Relaxed surfaces of MgTe2O5 (Pbcn)

Miller indices refer to the conventional cell with roughly a = 7.3 Å, b = 10.7 Å, c = 6.0 Å. A slab's termination, or an adsorbate's site, needn't be the most stable one. Unless it was free, the lattice is the bulk crystal's, which may come from another functional.

A (111) slab (12 Mg, 60 O and 24 Te atoms), relaxed in r2SCAN:
96
Lattice="9.4345 0 0 3.8003 11.6548 0 0 0 26.8159" pbc="T T F"
Te 4.353 2.221 7.263
O 8.924 0.919 7.659
O 4.577 4.008 7.727
O 6.531 8.497 7.909
O 3.841 9.783 7.924
Te 4.72 11.447 7.892
O 7.164 4.177 8.064
O 5.784 1.5 8.207
Te 11.045 9.035 8.171
O 2.859 1.942 8.379
O 9.328 8.078 8.397
Mg 7.716 2.201 8.512
Mg 4.734 8.064 8.649
O 8.087 10.715 8.721
O 2.657 7.676 8.946
Te 9.06 5.167 9.21
O 4.812 6.16 9.196
Te 7.747 8.964 9.211
Te 5.811 4.593 9.354
O 10.777 10.183 9.606
O 9.055 3.322 9.69
O 4.935 11.586 9.795
Mg 5.552 0.197 9.862
O 7.468 5.763 10.099
Mg 2.865 6.028 10.173
O 7.276 1.403 10.342
Te 2.59 2.407 10.431
O 3.351 4.087 10.423
O 5.305 8.797 10.412
O 10.269 5.684 10.567
O 4.1 1.385 10.808
Te 4.469 10.19 11.262
Te 8.612 1.974 11.505
O 9.084 10.902 11.726
O 2.863 6.642 12.072
Te 10.475 9.737 12.114
O 9.486 8.151 12.158
O 5.871 10.807 12.319
O 7.648 3.223 12.487
Mg 3.742 0.373 12.566
Mg 10.292 6.25 12.58
Te 7.206 7.314 12.554
O 2.413 2.129 12.679
O 5.547 6.261 12.738
O 8.262 0.429 12.762
O 4.22 8.86 13.116
Te 5.403 3.405 13.255
O 8.321 6.025 13.287
O 10.416 4.424 13.529
Te 3.9 7.044 13.561
O 5.083 1.589 13.7
O 3.756 4.188 14.078
O 6.89 8.321 14.137
O 10.475 10.021 14.054
Mg 8.444 4.199 14.236
Mg 5.56 10.076 14.25
Te 2.096 3.136 14.262
O 11.089 7.227 14.329
O 7.232 11.297 14.497
Te 8.262 0.713 14.702
O 9.251 2.298 14.658
O 6.44 3.807 14.744
O 4.019 11.203 15.09
Te 10.125 8.475 15.311
Te 4.833 0.26 15.553
O 5.203 9.065 16.007
O 8.468 4.765 16.249
O 3.997 1.652 16.404
O 5.952 6.363 16.393
Te 6.713 8.042 16.385
O 11.461 9.047 16.474
Mg 6.437 4.421 16.643
O 1.834 4.687 16.717
Mg 3.75 10.252 16.954
O 8.167 10.519 17.021
O 9.682 7.127 17.126
O 7.96 0.267 17.21
Te 3.492 5.856 17.461
Te 1.555 1.486 17.604
O 4.491 4.29 17.62
Te 9.677 5.282 17.606
O 6.646 2.774 17.87
O 5.016 11.389 18.095
Mg 4.568 2.386 18.167
Mg 11.021 8.248 18.304
O 9.409 2.371 18.419
O 6.444 8.508 18.437
Te 7.691 1.414 18.645
O 3.519 8.949 18.609
O 2.138 6.273 18.752
O 5.462 0.666 18.892
O 2.771 1.952 18.907
Te 8.383 10.657 18.924
O 4.725 6.442 19.089
O 9.812 9.53 19.157
Te 4.95 8.229 19.553

A (021) slab (12 Mg, 60 O and 24 Te atoms), relaxed in r2SCAN:
96
Lattice="7.2909 0 0 0 16.0573 0 0 0 27.7377" pbc="T T F"
O 1.272 6.645 7.215
O 2.374 14.674 7.215
Te 3.69 0.022 7.411
Te 7.247 8.05 7.411
O 2.848 1.314 8.422
O 2.887 4.533 8.354
O 0.797 9.342 8.422
O 0.758 12.562 8.354
Te 1.234 5.264 8.688
Te 2.411 13.293 8.688
O 6.359 7.221 8.801
O 4.577 15.249 8.801
Mg 3.42 2.935 9.493
Mg 0.225 10.964 9.493
O 1.591 6.509 9.982
O 2.054 14.537 9.982
O 4.946 4.126 10.288
O 5.99 12.154 10.288
O 4.596 1.53 10.608
Te 4.611 5.966 10.627
Mg 0.077 7.742 10.584
O 6.341 9.558 10.608
Te 6.325 13.995 10.627
Mg 3.568 15.771 10.584
O 2.028 3.416 10.837
O 1.617 11.445 10.837
Te 6.244 2.333 11.029
Te 4.692 10.362 11.029
O 7.227 0.605 11.453
O 6.181 6.383 11.546
O 3.709 8.634 11.453
O 4.755 14.412 11.546
O 3.528 5.624 12.185
O 0.117 13.652 12.185
O 1.045 7.902 12.348
O 2.601 15.93 12.348
Te 2.599 3.817 12.556
Te 1.046 11.846 12.556
O 5.943 2.726 12.806
O 4.993 10.755 12.806
Te 0.947 0.282 13.096
Te 2.698 8.31 13.096
O 1.093 4.686 13.176
O 2.553 12.715 13.176
Mg 0.021 6.397 13.386
Mg 3.625 14.425 13.386
O 1.372 2.067 13.499
O 2.274 10.096 13.499
O 5.919 7.719 14.238
O 5.017 15.747 14.238
Mg 7.27 3.389 14.352
Mg 3.666 11.418 14.352
Te 4.593 1.476 14.642
O 6.198 5.1 14.561
Te 6.344 9.504 14.642
O 4.738 13.129 14.561
O 1.348 7.06 14.931
O 2.297 15.088 14.931
Te 4.692 5.969 15.182
Te 6.244 13.998 15.182
O 6.246 1.884 15.39
O 4.69 9.913 15.39
O 3.763 4.162 15.552
O 7.173 12.191 15.552
O 1.11 3.403 16.192
O 2.536 11.432 16.192
O 3.582 1.152 16.285
O 0.064 9.18 16.285
Te 1.047 7.453 16.709
Te 2.599 15.481 16.709
O 5.263 6.37 16.901
O 5.674 14.399 16.901
O 0.95 0.227 17.129
Te 2.679 3.82 17.111
O 2.695 8.256 17.129
Te 0.966 11.849 17.111
Mg 7.214 2.044 17.154
Mg 3.723 10.072 17.154
O 2.345 5.66 17.45
O 1.301 13.689 17.45
O 5.7 3.277 17.756
O 5.237 11.306 17.756
Mg 3.871 6.851 18.244
Mg 7.065 14.88 18.244
O 0.932 2.565 18.937
O 2.713 10.594 18.937
Te 6.057 4.522 19.049
Te 4.879 12.55 19.049
O 6.494 0.444 19.316
O 4.443 8.472 19.316
O 4.404 5.253 19.384
O 6.533 13.281 19.384
Te 0.044 1.736 20.327
Te 3.601 9.764 20.327
O 6.019 3.141 20.523
O 4.917 11.169 20.523

A (001) slab (8 Mg, 40 O and 16 Te atoms), relaxed in r2SCAN:
64
Lattice="7.2909 0 0 0 10.6968 0 0 0 26.1877" pbc="T T F"
Te 4.793 1.51 7.256
Te 6.143 6.858 7.256
O 6.318 0.609 7.688
O 4.618 5.958 7.688
O 4.948 3.089 8.238
O 5.988 8.437 8.238
O 3.487 0.691 8.389
O 0.159 6.039 8.389
Mg 3.602 4.665 8.829
Mg 0.043 10.014 8.829
O 2.187 3.236 9.064
O 1.458 8.585 9.064
O 1.081 0.724 9.827
O 2.564 6.072 9.827
Te 2.644 1.713 9.991
Te 1.002 7.061 9.991
Te 6.36 3.7 10.15
Te 4.576 9.048 10.15
O 4.758 4.594 10.496
O 6.179 9.943 10.496
O 5.991 2.179 11.165
O 4.945 7.528 11.165
Mg 0.029 0.621 11.617
O 0.043 4.643 11.606
Mg 3.617 5.969 11.617
O 3.602 9.991 11.606
O 1.462 2.171 12.006
O 2.183 7.519 12.006
O 2.591 4.623 12.794
O 1.055 9.971 12.794
Te 1.019 3.669 13.041
Te 2.626 9.017 13.041
Te 4.665 1.68 13.147
Te 6.272 7.028 13.147
O 6.236 0.726 13.393
O 4.7 6.074 13.393
O 5.108 3.178 14.182
O 5.828 8.526 14.182
O 3.688 0.706 14.581
Mg 3.674 4.728 14.571
O 7.248 6.054 14.581
Mg 7.262 10.076 14.571
O 2.346 3.169 15.022
O 1.3 8.517 15.022
O 1.112 0.754 15.691
O 2.533 6.103 15.691
Te 2.715 1.649 16.038
Te 0.93 6.997 16.038
Te 6.289 3.635 16.197
Te 4.647 8.984 16.197
O 4.726 4.625 16.36
O 6.21 9.973 16.36
O 5.833 2.112 17.124
O 5.104 7.46 17.124
Mg 7.248 0.683 17.359
Mg 3.689 6.032 17.359
O 7.132 4.658 17.798
O 3.804 10.006 17.798
O 1.303 2.26 17.95
O 2.343 7.608 17.95
O 2.673 4.739 18.499
O 0.973 10.088 18.499
Te 1.148 3.839 18.932
Te 2.498 9.187 18.932

A (110) slab (8 Mg, 40 O and 16 Te atoms), relaxed in r2SCAN:
64
Lattice="5.9878 0 0 0 12.9452 0 0 0 26.1837" pbc="T T F"
O 1.377 1.811 7.063
O 2.014 5.441 7.126
O 1.617 8.283 7.063
O 0.98 11.913 7.126
Mg 1.434 3.68 7.671
Mg 1.56 10.152 7.671
Te 0.347 0.512 7.884
Te 2.647 6.984 7.884
O 5.659 4.047 8.471
O 3.323 10.52 8.471
O 2.198 3.256 9.487
O 0.796 9.729 9.487
O 1.311 0.486 9.582
O 1.683 6.959 9.582
Te 2.999 1.639 9.931
Te 5.983 8.111 9.931
Te 5.831 4.208 10.285
Te 3.15 10.681 10.285
O 4.444 5.582 10.468
O 4.538 12.054 10.468
O 4.832 2.688 10.757
O 4.15 9.161 10.757
O 2.676 1.64 11.765
Te 2.986 5.381 11.808
O 0.318 8.112 11.765
Te 0.008 11.854 11.808
O 5.693 0.536 12.654
O 3.289 7.008 12.654
Mg 4.466 2.216 12.765
Mg 4.515 8.688 12.765
O 4.008 4.305 12.945
O 4.974 10.778 12.945
O 1.014 5.648 13.238
O 1.98 12.12 13.238
Mg 1.521 1.264 13.418
Mg 1.472 7.737 13.418
O 0.295 2.944 13.53
O 2.699 9.417 13.53
O 3.312 1.84 14.419
Te 5.98 4.571 14.376
O 5.67 8.313 14.419
Te 3.002 11.044 14.376
O 1.156 0.792 15.426
O 1.838 7.264 15.426
O 1.45 4.371 15.715
O 1.544 10.843 15.715
Te 2.838 5.744 15.899
Te 0.156 12.217 15.899
Te 2.989 1.841 16.252
Te 0.005 8.314 16.252
O 4.677 2.994 16.602
O 4.305 9.467 16.602
O 3.79 0.224 16.697
O 5.191 6.697 16.697
O 2.665 5.906 17.713
O 0.329 12.378 17.713
Te 5.641 2.968 18.3
Te 3.341 9.441 18.3
Mg 4.428 6.273 18.513
Mg 4.554 12.745 18.513
O 4.61 1.669 19.121
O 5.008 4.512 19.057
O 4.371 8.142 19.121
O 3.974 10.984 19.057

A (010) slab (4 Mg, 20 O and 8 Te atoms), relaxed in r2SCAN:
32
Lattice="5.9878 0 0 0 7.2909 0 0 0 23.7884" pbc="T T F"
O 5.914 1.152 7.109
O 4.491 3.645 7.127
O 3.068 6.139 7.109
Mg 1.497 0 7.475
Te 5.922 2.715 8.088
Te 3.06 4.576 8.088
O 2.067 1.419 8.73
O 0.927 5.872 8.73
O 4.916 2.259 9.618
O 4.066 5.031 9.618
Te 3.008 0.984 10.276
Te 5.973 6.307 10.276
O 1.497 0 11.149
O 2.725 2.558 11.222
Mg 4.491 3.645 11.249
O 0.269 4.733 11.222
Mg 1.497 3.645 12.54
O 4.491 0 12.639
O 5.719 2.558 12.567
O 3.263 4.733 12.567
Te 0.014 0.984 13.513
Te 2.979 6.307 13.513
O 1.922 2.259 14.171
O 1.072 5.031 14.171
O 5.061 1.419 15.058
O 3.921 5.872 15.058
Te 2.928 2.715 15.701
Te 0.066 4.576 15.701
Mg 4.491 0 16.313
O 2.92 1.152 16.679
O 1.497 3.645 16.661
O 0.074 6.139 16.679

A (130) slab (16 Mg, 80 O and 32 Te atoms), relaxed in r2SCAN:
128
Lattice="5.9878 0 0 0 24.3482 0 0 0 28.1166" pbc="T T F"
O 5.388 0.491 7.174
O 3.593 12.665 7.174
O 5.744 8.001 7.976
O 3.238 20.175 7.976
Te 1.304 8.995 8.177
Te 1.689 21.169 8.177
O 4.89 3.237 8.315
O 4.092 15.411 8.315
Te 0.102 1.56 8.418
Te 2.892 13.734 8.418
O 2.209 0.355 8.651
O 0.785 12.529 8.651
O 2.448 7.689 8.905
O 0.546 19.863 8.905
Mg 4.389 7.12 9.098
Mg 4.593 19.294 9.098
Te 3.363 3.491 9.418
O 3.44 5.374 9.407
Te 5.619 15.665 9.418
O 5.542 17.548 9.407
Te 5.55 11.593 9.642
Te 3.431 23.767 9.642
O 0.985 9.845 9.832
O 2.009 22.019 9.832
O 4.977 0.897 9.87
O 4.004 13.071 9.87
Mg 1.652 6.232 10.093
Mg 1.342 18.407 10.093
O 1.128 4.366 10.546
O 1.866 16.54 10.546
O 5.74 7.043 10.575
O 3.242 19.217 10.575
O 4.13 3.219 11.104
O 4.851 15.393 11.104
O 2.96 0.07 11.336
O 0.034 12.244 11.336
O 4.429 9.38 11.428
O 4.553 21.554 11.428
Mg 4.591 1.244 11.897
O 2.137 6.897 11.898
Mg 4.39 13.418 11.897
O 0.857 19.071 11.898
Te 5.925 8.256 12.002
Te 3.056 20.43 12.002
Te 0.14 4.036 12.093
Te 2.853 16.21 12.093
O 0.41 2.203 12.245
O 2.584 14.377 12.245
O 3.18 11.781 12.458
O 5.802 23.955 12.458
Te 3.001 9.949 12.7
Te 5.98 22.123 12.7
Mg 1.614 0.574 12.861
Mg 1.38 12.748 12.861
Te 3.072 5.812 13.108
Te 5.909 17.986 13.108
O 4.957 7.267 13.249
O 4.024 19.441 13.249
O 1.601 4.506 13.393
O 1.393 16.68 13.393
O 3.312 1.585 13.492
O 5.67 13.759 13.492
O 1.015 10.838 13.861
O 1.978 23.012 13.861
O 4.009 9.736 14.255
O 4.972 21.91 14.255
O 2.676 6.815 14.625
O 0.318 18.989 14.625
O 4.387 3.894 14.724
O 4.595 16.068 14.724
O 1.03 1.133 14.868
O 1.963 13.307 14.868
Te 2.916 2.588 15.009
Te 0.078 14.762 15.009
Mg 4.373 7.826 15.256
Mg 4.608 20 15.256
Te 0.007 10.625 15.416
Te 2.986 22.799 15.416
O 0.186 8.793 15.659
O 2.808 20.967 15.659
O 5.578 6.197 15.872
O 3.404 18.371 15.872
Te 5.847 4.364 16.024
Te 3.134 16.538 16.024
Te 0.062 0.144 16.115
Te 2.931 12.318 16.115
O 3.851 1.503 16.218
Mg 1.396 7.156 16.219
O 5.131 13.677 16.218
Mg 1.598 19.33 16.219
O 1.435 11.194 16.689
O 1.559 23.368 16.689
O 3.028 8.33 16.78
O 5.954 20.504 16.78
O 1.857 5.181 17.013
O 1.137 17.355 17.013
O 0.248 1.357 17.542
O 2.746 13.531 17.542
O 4.86 4.034 17.57
O 4.122 16.208 17.57
Mg 4.336 2.167 18.023
Mg 4.645 14.341 18.023
O 1.011 7.503 18.246
O 1.983 19.677 18.246
O 3.979 10.729 18.284
O 5.003 22.903 18.284
Te 2.556 8.981 18.475
Te 0.438 21.155 18.475
O 2.548 3.025 18.71
Te 2.625 4.909 18.699
O 0.446 15.2 18.71
Te 0.369 17.083 18.699
Mg 1.599 1.28 19.018
Mg 1.395 13.454 19.018
O 3.54 0.711 19.211
O 5.442 12.885 19.211
O 3.779 8.045 19.466
O 5.203 20.219 19.466
Te 5.886 6.839 19.698
Te 3.095 19.013 19.698
O 1.098 5.162 19.801
O 1.896 17.337 19.801
Te 4.298 11.579 19.939
Te 4.683 23.753 19.939
O 0.244 0.399 20.14
O 2.75 12.573 20.14
O 0.599 7.909 20.943
O 2.395 20.083 20.943
